Relaxed crystal structures

Mn2Au (I4/mmm), relaxed in PBE:
{"group": "I4/mmm", "cell": {"a": 3.278, "c": 8.445}, "sites": [["Au", "2a", 0, 0, 0], ["Mn", "4e", 0, 0, 0.3259]]}

Mn2PdPt (I4/mmm), relaxed in r2SCAN:
{"group": "I4/mmm", "cell": {"a": 4.023, "c": 7.26}, "sites": [["Pd", "2a", 0, 0, 0], ["Pt", "2b", 0, 0, 0.5], ["Mn", "4d", 0, 0.5, 0.25]]}

Mn2Ag (I4/mmm), relaxed in r2SCAN:
{"group": "I4/mmm", "cell": {"a": 3.286, "c": 8.718}, "sites": [["Ag", "2a", 0, 0, 0], ["Mn", "4e", 0, 0, 0.3277]]}

SrMnSbAs (I4/mmm), relaxed in r2SCAN:
{"group": "I4/mmm", "cell": {"a": 4.276, "c": 22.497}, "sites": [["Sr", "4e", 0, 0, 0.1178], ["Mn", "4d", 0, 0.5, 0.25], ["Sb", "4c", 0, 0.5, 0], ["As", "4e", 0, 0, 0.3148]]}

Ba3Mn4Rh2As6 (I4/mmm), relaxed in r2SCAN:
{"group": "I4/mmm", "cell": {"a": 4.14, "c": 39.756}, "sites": [["Ba", "2a", 0, 0, 0], ["Ba", "4e", 0, 0, 0.3299], ["Mn", "8g", 0, 0.5, 0.0851], ["Rh", "4d", 0, 0.5, 0.25], ["As", "4e", 0, 0, 0.4522], ["As", "4e", 0, 0, 0.1224], ["As", "4e", 0, 0, 0.2171]]}

Sr3Mn4Rh2As6 (I4/mmm), relaxed in r2SCAN:
{"group": "I4/mmm", "cell": {"a": 4.078, "c": 38.257}, "sites": [["Sr", "2a", 0, 0, 0], ["Sr", "4e", 0, 0, 0.329], ["Mn", "8g", 0, 0.5, 0.0855], ["Rh", "4d", 0, 0.5, 0.25], ["As", "4e", 0, 0, 0.4539], ["As", "4e", 0, 0, 0.125], ["As", "4e", 0, 0, 0.2146]]}
